Relaxed point defects in GeSiS3 (P21/c)

Each is one defect in a periodic cell, named by the atoms that it adds and removes. Nearby atoms may have rearranged, and its site needn't be the most stable one. Unless it was free, the lattice is the bulk crystal's, which may come from another functional.

P in place of one S atom (Ge12PS35Si12, charge -1), relaxed in r2SCAN+rVV10:
60
Lattice="0 10.4907 0 -8.8758 0 6.4222 3.395 0 12.485" pbc="T T T"
S -0.558 3.525 0.632
Ge -1.32 5.683 1.468
Ge 0.266 0.528 1.818
S -0.413 8.789 2.556
S 0.725 5.563 2.739
Si -3.105 2.812 3.26
S -2.567 4.868 3.544
S -1.477 1.59 3.716
S -4.855 2.457 4.449
Ge -2.137 9.745 4.64
Ge -0.562 4.84 4.906
S -4.971 7.71 5.135
P -1.41 6.991 5.63
S -0.15 10.177 5.923
S -7.252 10.196 6.034
Si 0.363 8.107 6.236
Si -6.712 8.159 6.31
Si -4 2.367 6.425
S -3.457 0.313 6.732
S -2.333 3.548 6.87
Ge -2.884 5.928 7.417
S 1.283 2.774 7.476
S -5.748 2.761 7.608
Ge -1.44 0.479 8.014
S 1.253 8.049 8.206
S -5.879 8.035 8.284
S -2.167 8.79 8.839
S -1.08 5.585 8.999
Si -0.499 7.605 9.342
Si 2.11 2.892 9.453
Si -7.61 7.605 9.472
Si -4.925 2.947 9.591
S -4.428 4.97 9.897
S -3.254 1.762 10.106
S 0.36 2.479 10.615
S -6.669 2.438 10.746
Ge -4.002 10.076 10.842
Ge -2.411 4.803 11.102
S 0.288 7.696 11.338
S -6.766 7.735 11.438
S -3.135 6.975 11.969
S -2.002 10.18 12.207
Si -1.467 8.128 12.486
Si 1.168 2.356 12.599
Si -5.853 2.342 12.725
S 1.727 0.312 12.874
S -5.292 0.298 13.007
S -4.183 3.485 13.278
S -0.57 2.767 13.768
Ge -4.934 5.668 13.995
Ge -3.292 0.448 14.344
S -0.64 8.006 14.471
S -4.045 8.76 15.115
S -2.938 5.545 15.355
Si -2.386 7.59 15.635
S -6.212 4.935 16.162
S -5.101 1.724 16.397
Ge -5.844 10.04 17.188
Ge -4.211 4.804 17.512
S -4.973 6.981 18.268

P in place of one S atom (Ge12PS35Si12, charge +1), relaxed in r2SCAN+rVV10:
60
Lattice="0 10.4907 0 -8.8758 0 6.4222 3.395 0 12.485" pbc="T T T"
S -0.503 3.512 0.668
Ge -1.24 5.697 1.482
Ge 0.343 0.415 1.764
S -0.4 8.708 2.538
S 0.764 5.537 2.857
Si -3.159 2.953 3.262
S -2.507 4.963 3.615
S -1.543 1.7 3.777
S -4.911 2.53 4.414
Ge -2.376 10.062 4.517
Ge -0.483 4.466 4.873
S -4.918 7.715 5.133
S -0.323 10.146 5.815
S -7.225 10.179 6.059
P -1.027 6.539 6.24
Si -6.675 8.127 6.307
Si 0.486 8.231 6.259
Si -4.096 2.394 6.393
S -3.527 0.348 6.67
S -2.448 3.59 6.901
S 1.325 2.747 7.472
S -5.815 2.79 7.595
Ge -3.167 5.826 7.614
Ge -1.482 0.464 7.968
S 1.296 8.467 8.239
S -0.726 5.784 8.263
S -5.841 7.99 8.283
S -2.221 8.771 8.795
Si -0.452 7.749 9.231
Si 2.129 2.886 9.467
Si -7.575 7.597 9.483
Si -4.942 2.898 9.55
S 2.643 4.94 9.776
S -4.426 4.941 9.87
S -3.26 1.746 10.08
S 0.38 2.475 10.625
S -6.665 2.429 10.738
Ge -4.035 10.067 10.847
S 0.149 7.392 11.243
Ge -2.67 4.647 11.432
S -6.701 7.866 11.432
S -3.273 6.927 12.039
S -1.982 10.091 12.152
Si -1.531 8.025 12.451
Si 1.211 2.373 12.611
Si -5.821 2.361 12.701
S 1.734 0.313 12.894
S -5.217 0.336 12.996
S -4.183 3.611 13.242
S -0.546 2.846 13.752
Ge -4.96 5.833 14.11
Ge -3.191 0.41 14.323
S -0.624 7.929 14.401
S -3.999 8.771 15.138
S -2.944 5.546 15.38
Si -2.339 7.572 15.635
S -5.07 1.724 16.386
Ge -5.834 10.054 17.203
Ge -4.23 4.775 17.544
S -4.953 6.966 18.299

P in place of one S atom (Ge12PS35Si12, charge +3), loosely relaxed in r2SCAN+rVV10:
60
Lattice="0 10.4907 0 -8.8758 0 6.4222 3.395 0 12.485" pbc="T T T"
S -0.56 3.434 0.551
Ge -1.383 5.627 1.078
Ge 0.345 0.384 1.785
S -0.529 8.685 2.61
S 0.344 5.431 2.842
Si -3.191 2.824 3.142
S -2.975 4.975 3.202
S -1.449 1.832 3.785
S -4.857 2.34 4.392
Ge -2.291 10.149 4.517
Ge -1.29 5.505 4.605
S -5.025 7.694 5.204
S -0.199 10.13 5.869
S -7.248 10.108 6.137
Si -3.957 2.368 6.325
Si -6.766 8.047 6.405
Si 0.271 8.115 6.439
S -2.107 3.563 6.546
P -1.95 7.39 6.707
S -3.382 0.365 6.755
S 1.368 2.802 7.39
S -5.629 2.95 7.482
Ge -2.285 5.344 7.947
Ge -1.294 0.406 7.975
S 1.335 8.206 8.293
S -6.014 7.771 8.409
S -2.08 8.46 8.661
S -0.531 5.362 9.322
Si 2.181 2.81 9.392
Si -4.781 3.015 9.439
S -3.99 5.089 9.53
Si -7.795 7.464 9.542
Si -0.27 7.494 9.479
S -3.187 1.826 10.049
S 0.431 2.286 10.516
S -6.537 2.877 10.634
Ge -4.077 10.152 10.833
Ge -2.355 4.731 11.48
S 0.348 7.823 11.458
S -7.095 7.332 11.586
S -3.103 6.964 12.004
S -2.031 10.188 12.107
Si 1.196 2.228 12.521
Si -1.484 8.184 12.547
Si -5.774 2.484 12.599
S 1.769 0.222 12.907
S -5.29 0.41 12.859
S -4.119 3.664 13.175
S -0.594 2.591 13.66
Ge -4.97 5.813 14.073
Ge -3.296 0.48 14.317
S -0.684 8.154 14.54
S -4.087 8.828 15.133
S -2.957 5.618 15.359
Si -2.426 7.663 15.689
S -6.156 4.855 16.159
S -5.017 1.646 16.313
Ge -5.815 9.99 17.182
Ge -4.142 4.728 17.471
S -5.014 6.869 18.299

P in place of one S atom (Ge12PS35Si12, atomic moments summing to 0.6 μB), loosely relaxed in r2SCAN+rVV10:
60
Lattice="0 10.4907 0 -8.8758 0 6.4222 3.395 0 12.485" pbc="T T T"
S -0.547 3.507 0.624
Ge -1.307 5.685 1.354
Ge 0.348 0.472 1.746
S -0.391 8.775 2.548
S 0.682 5.546 2.77
Si -3.132 2.809 3.253
S -2.629 4.895 3.464
S -1.449 1.664 3.763
S -4.861 2.436 4.447
Ge -2.1 9.945 4.679
Ge -0.695 4.967 4.766
S -4.956 7.701 5.133
P -1.409 6.989 5.725
S -7.235 10.158 6.033
S -0.112 10.219 5.959
Si 0.391 8.158 6.245
Si -6.696 8.113 6.317
Si -4.006 2.39 6.424
S -3.443 0.337 6.729
S -2.33 3.573 6.841
S 1.283 2.788 7.466
Ge -2.952 5.878 7.538
S -5.749 2.774 7.605
Ge -1.466 0.528 8.093
S 1.26 8.024 8.206
S -5.864 7.965 8.291
S -2.159 8.812 8.858
S -1.075 5.591 9.03
Si 2.108 2.882 9.446
Si -0.496 7.617 9.357
Si -7.6 7.601 9.481
Si -4.927 2.937 9.59
S -4.401 4.957 9.892
S -3.263 1.737 10.091
S 0.362 2.475 10.616
S -6.68 2.473 10.747
Ge -4.01 10.044 10.859
Ge -2.403 4.795 11.148
S 0.299 7.71 11.343
S -6.77 7.689 11.454
S -3.126 6.972 11.981
S -2.009 10.18 12.21
Si -1.46 8.135 12.492
Si 1.182 2.333 12.592
Si -5.851 2.351 12.721
S 1.753 0.296 12.874
S -5.292 0.305 12.999
S -4.177 3.495 13.26
S -0.568 2.725 13.762
Ge -4.937 5.672 13.998
Ge -3.296 0.441 14.349
S -0.634 8.022 14.479
S -4.051 8.749 15.124
S -2.928 5.541 15.343
Si -2.38 7.586 15.635
S -6.204 4.922 16.159
S -5.105 1.701 16.38
Ge -5.838 10.013 17.17
Ge -4.187 4.759 17.472
S -4.959 6.929 18.294

P in place of one S atom (Ge12PS35Si12, charge +2, atomic moments summing to 0.6 μB), loosely relaxed in r2SCAN+rVV10:
60
Lattice="0 10.4907 0 -8.8758 0 6.4222 3.395 0 12.485" pbc="T T T"
S -0.497 3.519 0.643
Ge -1.212 5.731 1.367
Ge 0.396 0.388 1.753
S -0.389 8.688 2.555
S 0.715 5.494 2.86
Si -3.16 2.996 3.254
S -2.614 5.049 3.564
S -1.454 1.871 3.827
S -4.889 2.488 4.403
Ge -2.288 10.191 4.507
Ge -0.679 4.622 4.812
S -4.905 7.722 5.142
S -0.261 10.194 5.834
S -7.213 10.15 6.077
P -1.083 6.624 6.272
Si -6.664 8.093 6.322
Si 0.513 8.272 6.282
Si -4.076 2.356 6.377
S -3.496 0.324 6.661
S -2.407 3.545 6.901
S 1.33 2.753 7.458
S -5.777 2.826 7.578
Ge -3.332 5.633 7.69
Ge -1.48 0.493 8.014
S -0.797 5.808 8.24
S -5.842 7.922 8.304
S 1.307 8.438 8.267
S -2.218 8.786 8.786
Si -0.46 7.759 9.251
Si 2.132 2.87 9.458
Si -7.582 7.559 9.498
Si -4.931 2.861 9.551
S 2.642 4.923 9.779
S -4.377 4.914 9.878
S -3.253 1.712 10.072
S 0.39 2.439 10.619
S -6.662 2.462 10.735
Ge -4.032 10.03 10.858
S 0.138 7.365 11.252
Ge -2.613 4.661 11.502
S -6.719 7.749 11.465
S -3.268 6.919 12.058
S -1.982 10.085 12.155
Si -1.528 8.026 12.472
Si 1.225 2.359 12.604
Si -5.811 2.359 12.697
S 1.758 0.309 12.924
S -5.222 0.33 12.99
S -4.171 3.611 13.239
S -0.533 2.825 13.751
Ge -4.961 5.826 14.13
Ge -3.199 0.404 14.332
S -0.623 7.944 14.419
S -4.005 8.765 15.152
S -2.935 5.542 15.385
Si -2.34 7.574 15.649
S -5.064 1.708 16.384
Ge -5.832 10.045 17.211
Ge -4.222 4.728 17.523
S -4.945 6.926 18.313
